Relaxed point defects in GaInF4 (Pnma)

Each is one defect in a periodic cell, named by the atoms that it adds and removes. Nearby atoms may have rearranged, and its site needn't be the most stable one. Unless it was free, the lattice is the bulk crystal's, which may come from another functional.

One In vacancy (F64Ga16In15), relaxed in r2SCAN:
95
Lattice="-10.6449 0 0 15.9674 0 10.1304 0 12.812 0" pbc="T T T"
F -5.427 8.163 0.615
F -0.104 8.173 0.615
F -0.104 11.045 0.615
F -5.427 11.055 0.615
F -6.833 0.473 1.032
F -1.519 0.455 1.047
F -6.833 5.933 1.032
F -1.519 5.951 1.047
F -4.177 0.472 1.462
F 1.128 0.452 1.49
F -4.177 5.934 1.462
F 1.128 5.954 1.49
F -2.777 8.169 1.889
F 2.566 8.164 1.881
F -2.777 11.049 1.889
F 2.566 11.054 1.881
In -0.408 3.203 2.277
In -6.026 3.203 2.391
Ga 2.681 0.007 2.508
Ga -2.646 6.408 2.52
Ga 2.681 6.399 2.508
Ga -2.646 12.81 2.52
In -4.551 9.609 2.652
In 0.792 9.609 2.653
F -2.521 1.732 3.144
F 2.798 1.736 3.133
F -2.521 4.674 3.144
F 2.798 4.67 3.133
F -1.121 6.934 3.577
F 4.21 6.912 3.571
F -1.121 12.284 3.577
F 4.21 12.306 3.571
F -3.78 6.932 3.989
F 1.551 6.94 3.986
F -3.78 12.286 3.989
F 1.551 12.278 3.986
F 0.156 1.717 4.434
F 5.507 1.736 4.431
F 0.156 4.689 4.434
F 5.507 4.67 4.431
In -1.883 9.609 4.908
In 3.44 9.609 4.906
Ga 5.34 0 5.047
In 7.427 3.203 5.019
Ga 0.028 6.422 5.042
Ga 5.34 6.406 5.047
Ga 0.028 12.796 5.042
In 1.966 3.203 5.38
F -0.1 8.18 5.676
F 5.213 8.17 5.671
F -0.1 11.038 5.676
F 5.213 11.048 5.671
F 9.131 0.441 6.091
F 3.809 0.465 6.089
F 3.809 5.941 6.089
F 9.131 5.965 6.091
F 6.467 0.446 6.534
F 1.152 0.454 6.526
F 1.152 5.952 6.526
F 6.467 5.96 6.534
F 2.565 8.167 6.953
F 7.878 8.179 6.955
F 7.878 11.039 6.955
F 2.565 11.051 6.953
Ga 2.695 0 7.584
In 9.835 3.203 7.553
Ga 2.695 6.406 7.584
Ga 8.01 6.421 7.585
Ga 8.01 12.797 7.585
In 5.322 3.203 7.749
In 6.092 9.609 7.721
In 11.438 9.609 7.729
F 2.803 1.729 8.183
F 8.123 1.722 8.171
F 2.803 4.677 8.183
F 8.123 4.684 8.171
F 4.209 6.935 8.648
F 9.529 6.938 8.643
F 4.209 12.283 8.648
F 9.529 12.28 8.643
F 6.866 6.928 9.055
F 12.188 6.929 9.052
F 6.866 12.29 9.055
F 12.188 12.289 9.052
F 5.42 1.73 9.541
F 10.786 1.73 9.467
F 5.42 4.677 9.541
F 10.786 4.676 9.467
In 8.767 9.609 9.978
In 14.086 9.609 9.981
Ga 10.665 0.004 10.112
In 12.8 3.203 10.057
Ga 5.353 6.409 10.123
Ga 10.665 6.402 10.112
Ga 5.353 12.809 10.123
